Relaxed crystal structures

CePt2SiP (P4/nmm), relaxed in PBE:
{"group": "P4/nmm", "origin": 2, "cell": {"a": 4.34, "c": 9.486}, "sites": [["Ce", "2c", 0.25, 0.25, 0.7422], ["Pt", "2a", 0.75, 0.25, 0], ["Pt", "2c", 0.25, 0.25, 0.3863], ["P", "2b", 0.75, 0.25, 0.5], ["Si", "2c", 0.25, 0.25, 0.1305]]}
